Relaxed structures from a DFT study of HCl adsorbed on β-Si3N4(0001) with 6.0 F and 6.0 NH per nm²

They can include metastable forms and reference structures, such as a clean host or a free molecule. Learned potentials proposed many of the starting structures, and made any amorphous part.

A slab (ClF9H28N60Si45), relaxed in r2SCAN+rVV10 with the first 60 atoms held:
143
Lattice="13.1581 0 0 -6.5791 11.3953 0 0 0 25" pbc="T T F"
H 10.907 0.976 5
H 6.859 1.361 5
H 1.971 1.461 5
H 4.328 4.775 5
H 0.28 5.159 5
H 8.55 5.26 5
H -2.251 8.573 5
H 6.859 8.957 5
H 1.971 9.058 5
H 4.546 1.866 5.36
H -0.657 2.727 5.36
H 9.268 3.005 5.359
H -2.033 5.664 5.36
H 5.922 6.525 5.36
H 2.689 6.803 5.359
H 4.546 9.463 5.36
H -0.657 10.323 5.36
H -3.89 10.602 5.359
N 8.772 0 6.197
Si 10.487 0.212 6.197
Si 7.731 1.379 6.197
Si 1.52 2.207 6.197
N -0.203 2.392 6.197
N 4.609 2.426 6.197
N 8.752 2.779 6.197
N 2.193 3.798 6.197
Si 3.908 4.011 6.197
Si 1.152 5.177 6.197
Si 8.099 6.006 6.197
N -1.97 6.225 6.197
N 6.376 6.191 6.197
N 2.173 6.577 6.197
N -4.386 7.597 6.197
Si -2.672 7.809 6.197
Si 7.731 8.975 6.197
Si 1.52 9.804 6.197
N -0.203 9.989 6.197
N 4.609 10.023 6.197
N -4.406 10.375 6.197
N 4.386 0 7.649
N 10.985 1.02 7.649
N 1.97 1.372 7.649
N 6.782 1.406 7.649
Si 5.059 1.591 7.649
Si -1.152 2.42 7.649
Si 9.251 3.586 7.649
N -2.193 3.799 7.649
N 4.406 4.818 7.649
N 0.203 5.205 7.649
N 8.549 5.171 7.649
Si -1.52 5.389 7.649
Si 5.427 6.218 7.649
Si 2.672 7.384 7.649
N 4.386 7.597 7.649
N -2.173 8.617 7.649
N 1.97 8.969 7.649
N 6.782 9.003 7.649
Si 5.059 9.188 7.649
Si -1.152 10.017 7.649
Si -3.908 11.183 7.649
N 8.771 -0.001 9.104
Si 10.487 0.201 9.092
Si 7.738 1.386 9.093
Si 1.51 2.211 9.092
N -0.218 2.386 9.103
N 4.622 2.416 9.104
N 8.755 2.794 9.103
N 2.194 3.798 9.103
Si 3.91 4 9.093
Si 1.161 5.184 9.092
Si 8.088 6.011 9.092
N -1.958 6.215 9.103
N 6.36 6.186 9.105
N 2.177 6.593 9.105
N -4.385 7.598 9.105
Si -2.669 7.8 9.092
Si 7.739 8.983 9.093
Si 1.507 9.807 9.093
N -0.22 9.982 9.104
N 4.62 10.012 9.105
N -4.402 10.391 9.106
N 10.949 1.026 10.535
N 1.993 1.399 10.537
N 6.794 1.378 10.537
N 4.373 4.824 10.539
N 0.215 5.17 10.534
N 8.573 5.198 10.536
N -2.202 8.622 10.541
N 1.984 8.994 10.54
N 6.794 8.969 10.538
Si 5.077 1.591 10.572
Si -1.164 2.404 10.567
Si 9.244 3.604 10.567
Si -1.501 5.381 10.563
Si 5.415 6.204 10.572
Si 2.662 7.402 10.573
Si 5.077 9.186 10.572
Si -1.162 10.007 10.572
Si -3.913 11.201 10.573
N 4.387 0.002 10.668
N 10.965 3.796 10.662
N 4.384 7.597 10.673
N -0.146 2.359 11.941
N 4.605 2.493 11.949
N 8.695 2.749 11.943
N 6.437 6.154 11.946
N -1.973 6.283 11.938
N 2.106 6.543 11.946
N 4.611 10.096 11.946
Si 10.464 0.23 11.982
Si 7.731 1.359 11.981
Si 1.539 2.222 11.98
Si 3.885 4.024 11.984
Si 1.147 5.149 11.981
Si 8.123 6.016 11.981
Si -2.694 7.809 11.973
Si 7.73 8.953 11.983
Si 1.542 9.82 11.984
N -0.146 9.971 11.952
N -4.464 10.344 11.951
N 8.772 0.004 12.134
N 2.191 3.8 12.133
N -4.385 7.598 12.133
H 4.598 1.95 12.805
H -0.614 2.583 12.81
H 9.132 3.035 12.81
H -1.944 5.761 12.805
H 5.97 6.385 12.814
H 2.545 6.828 12.813
H 4.632 9.572 12.812
H -0.583 10.359 12.782
H -4.075 10.681 12.825
F 10.927 1.073 13.253
F 6.779 1.346 13.256
F 2.02 1.404 13.258
F 4.344 4.871 13.254
F 0.186 5.129 13.253
F 8.623 5.201 13.256
F -2.209 8.599 13.279
F 6.774 8.93 13.258
F 2.045 8.998 13.254
H -2.254 9.972 14.624
Cl -2.236 11.221 14.93

A slab (ClF9H28N60Si45), relaxed in r2SCAN+rVV10 with the first 60 atoms held:
143
Lattice="13.1581 0 0 -6.5791 11.3953 0 0 0 25" pbc="T T F"
H 10.907 0.976 5
H 6.859 1.361 5
H 1.971 1.461 5
H 4.328 4.775 5
H 0.28 5.159 5
H 8.55 5.26 5
H -2.251 8.573 5
H 6.859 8.957 5
H 1.971 9.058 5
H 4.546 1.866 5.36
H -0.657 2.727 5.36
H 9.268 3.005 5.359
H -2.033 5.664 5.36
H 5.922 6.525 5.36
H 2.689 6.803 5.359
H 4.546 9.463 5.36
H -0.657 10.323 5.36
H -3.89 10.602 5.359
N 8.772 0 6.197
Si 10.487 0.212 6.197
Si 7.731 1.379 6.197
Si 1.52 2.207 6.197
N -0.203 2.392 6.197
N 4.609 2.426 6.197
N 8.752 2.779 6.197
N 2.193 3.798 6.197
Si 3.908 4.011 6.197
Si 1.152 5.177 6.197
Si 8.099 6.006 6.197
N -1.97 6.225 6.197
N 6.376 6.191 6.197
N 2.173 6.577 6.197
N -4.386 7.597 6.197
Si -2.672 7.809 6.197
Si 7.731 8.975 6.197
Si 1.52 9.804 6.197
N -0.203 9.989 6.197
N 4.609 10.023 6.197
N -4.406 10.375 6.197
N 4.386 0 7.649
N 10.985 1.02 7.649
N 1.97 1.372 7.649
N 6.782 1.406 7.649
Si 5.059 1.591 7.649
Si -1.152 2.42 7.649
Si 9.251 3.586 7.649
N -2.193 3.799 7.649
N 4.406 4.818 7.649
N 0.203 5.205 7.649
N 8.549 5.171 7.649
Si -1.52 5.389 7.649
Si 5.427 6.218 7.649
Si 2.672 7.384 7.649
N 4.386 7.597 7.649
N -2.173 8.617 7.649
N 1.97 8.969 7.649
N 6.782 9.003 7.649
Si 5.059 9.188 7.649
Si -1.152 10.017 7.649
Si -3.908 11.183 7.649
N 8.771 0.001 9.105
Si 10.488 0.201 9.092
Si 7.737 1.386 9.092
Si 1.51 2.21 9.093
N -0.218 2.386 9.103
N 4.623 2.415 9.104
N 8.754 2.794 9.103
N 2.194 3.798 9.104
Si 3.911 3.999 9.094
Si 1.161 5.184 9.092
Si 8.088 6.011 9.092
N -1.958 6.216 9.103
N 6.36 6.185 9.105
N 2.178 6.592 9.105
N -4.386 7.598 9.103
Si -2.67 7.8 9.092
Si 7.739 8.983 9.093
Si 1.509 9.807 9.093
N -0.219 9.985 9.106
N 4.62 10.012 9.105
N -4.404 10.392 9.104
N 10.949 1.027 10.536
N 1.988 1.397 10.537
N 6.792 1.379 10.541
N 4.377 4.818 10.54
N 0.215 5.171 10.535
N 8.573 5.198 10.534
N -2.208 8.623 10.537
N 1.994 8.996 10.538
N 6.794 8.972 10.539
Si 5.072 1.588 10.573
Si -1.165 2.406 10.567
Si 9.248 3.607 10.563
Si -1.5 5.387 10.567
Si 5.417 6.202 10.573
Si 2.665 7.401 10.572
Si 5.077 9.184 10.572
Si -1.165 10.003 10.573
Si -3.917 11.198 10.572
N 4.384 0 10.669
N -2.191 3.8 10.662
N 4.386 7.595 10.673
N -0.149 2.358 11.943
N 8.703 2.747 11.938
N 6.439 6.15 11.946
N -1.97 6.291 11.941
N 2.109 6.542 11.946
N -0.146 9.955 11.95
N 4.61 10.095 11.946
N -4.462 10.338 11.949
Si 10.465 0.229 11.981
Si 7.742 1.36 11.973
Si 1.536 2.218 11.981
N 4.596 2.485 11.953
Si 3.882 4.022 11.984
Si 1.147 5.149 11.982
Si 8.125 6.016 11.981
Si -2.694 7.82 11.98
Si 7.73 8.949 11.984
Si 1.54 9.815 11.983
N 8.771 0.001 12.133
N 2.189 3.796 12.134
N -4.386 7.595 12.133
H 4.476 1.912 12.782
H -0.616 2.592 12.81
H 9.139 3.035 12.806
H -1.93 5.774 12.81
H 5.973 6.387 12.813
H 2.552 6.823 12.812
H 4.644 9.575 12.814
H -0.632 10.126 12.824
H -3.987 10.604 12.805
F 10.922 1.069 13.256
F 2.022 1.399 13.256
F 6.816 1.384 13.28
F 4.342 4.87 13.254
F 0.186 5.128 13.253
F 8.624 5.193 13.253
F -2.226 8.645 13.258
F 6.768 8.924 13.255
F 2.037 8.999 13.258
H 5.646 0.666 14.626
Cl 4.549 0.067 14.929

A slab (ClF9H28N60Si45), relaxed in r2SCAN+rVV10 with the first 60 atoms held:
143
Lattice="13.1581 0 0 -6.5791 11.3953 0 0 0 25" pbc="T T F"
H 10.907 0.976 5
H 6.859 1.361 5
H 1.971 1.461 5
H 4.328 4.775 5
H 0.28 5.159 5
H 8.55 5.26 5
H -2.251 8.573 5
H 6.859 8.957 5
H 1.971 9.058 5
H 4.546 1.866 5.36
H -0.657 2.727 5.36
H 9.268 3.005 5.359
H -2.033 5.664 5.36
H 5.922 6.525 5.36
H 2.689 6.803 5.359
H 4.546 9.463 5.36
H -0.657 10.323 5.36
H -3.89 10.602 5.359
N 8.772 0 6.197
Si 10.487 0.212 6.197
Si 7.731 1.379 6.197
Si 1.52 2.207 6.197
N -0.203 2.392 6.197
N 4.609 2.426 6.197
N 8.752 2.779 6.197
N 2.193 3.798 6.197
Si 3.908 4.011 6.197
Si 1.152 5.177 6.197
Si 8.099 6.006 6.197
N -1.97 6.225 6.197
N 6.376 6.191 6.197
N 2.173 6.577 6.197
N -4.386 7.597 6.197
Si -2.672 7.809 6.197
Si 7.731 8.975 6.197
Si 1.52 9.804 6.197
N -0.203 9.989 6.197
N 4.609 10.023 6.197
N -4.406 10.375 6.197
N 4.386 0 7.649
N 10.985 1.02 7.649
N 1.97 1.372 7.649
N 6.782 1.406 7.649
Si 5.059 1.591 7.649
Si -1.152 2.42 7.649
Si 9.251 3.586 7.649
N -2.193 3.799 7.649
N 4.406 4.818 7.649
N 0.203 5.205 7.649
N 8.549 5.171 7.649
Si -1.52 5.389 7.649
Si 5.427 6.218 7.649
Si 2.672 7.384 7.649
N 4.386 7.597 7.649
N -2.173 8.617 7.649
N 1.97 8.969 7.649
N 6.782 9.003 7.649
Si 5.059 9.188 7.649
Si -1.152 10.017 7.649
Si -3.908 11.183 7.649
N 8.771 -0.001 9.103
Si 10.488 0.201 9.092
Si 7.738 1.385 9.092
Si 1.51 2.209 9.092
N -0.218 2.386 9.103
N 4.62 2.415 9.106
N 8.754 2.794 9.103
N 2.193 3.797 9.105
Si 3.91 4 9.093
Si 1.161 5.184 9.092
Si 8.088 6.011 9.092
N -1.958 6.215 9.103
N 6.36 6.186 9.105
N 2.178 6.592 9.105
N -4.386 7.599 9.104
Si -2.669 7.799 9.092
Si 7.739 8.985 9.093
Si 1.509 9.807 9.093
N -0.218 9.983 9.104
N 4.622 10.012 9.105
N -4.403 10.393 9.104
N 10.949 1.027 10.535
N 1.989 1.394 10.542
N 6.794 1.373 10.537
N 4.37 4.825 10.538
N 0.215 5.17 10.536
N 8.572 5.198 10.535
N -2.204 8.621 10.537
N 1.991 8.995 10.538
N 6.797 8.979 10.541
Si 5.078 1.587 10.573
Si -1.169 2.408 10.564
Si 9.243 3.604 10.567
Si -1.502 5.386 10.567
Si 5.416 6.204 10.572
Si 2.665 7.402 10.571
Si 5.079 9.187 10.573
Si -1.161 10.001 10.572
Si -3.911 11.196 10.572
N 10.963 3.8 10.662
N 4.387 7.598 10.673
N -2.192 11.393 10.668
N -0.152 2.366 11.938
N 8.694 2.745 11.941
N 6.438 6.152 11.946
N -1.967 6.289 11.943
N 2.11 6.542 11.946
N -0.143 9.959 11.949
N 4.613 10.098 11.947
Si 10.465 0.231 11.981
Si 7.733 1.354 11.98
Si 1.53 2.226 11.973
N 4.609 2.492 11.95
Si 3.888 4.023 11.983
Si 1.148 5.151 11.981
Si 8.125 6.016 11.982
Si -2.689 7.819 11.981
Si 7.734 8.949 11.984
Si 1.543 9.817 11.983
N -4.449 10.335 11.953
N 8.774 0.001 12.133
N 2.193 3.797 12.133
N -4.383 7.595 12.134
H 4.703 1.985 12.824
H -0.619 2.6 12.805
H 9.123 3.038 12.81
H -1.937 5.768 12.81
H 5.973 6.396 12.812
H 2.544 6.831 12.814
H 4.64 9.576 12.813
H -0.611 10.237 12.805
H -3.893 10.517 12.782
F 10.928 1.073 13.253
F 6.785 1.347 13.258
F 1.971 1.413 13.28
F 4.346 4.862 13.258
F 0.192 5.126 13.256
F 8.624 5.194 13.254
F -2.224 8.649 13.256
F 6.77 8.923 13.254
F 2.046 8.996 13.254
H 3.185 0.771 14.62
Cl 4.251 0.117 14.921
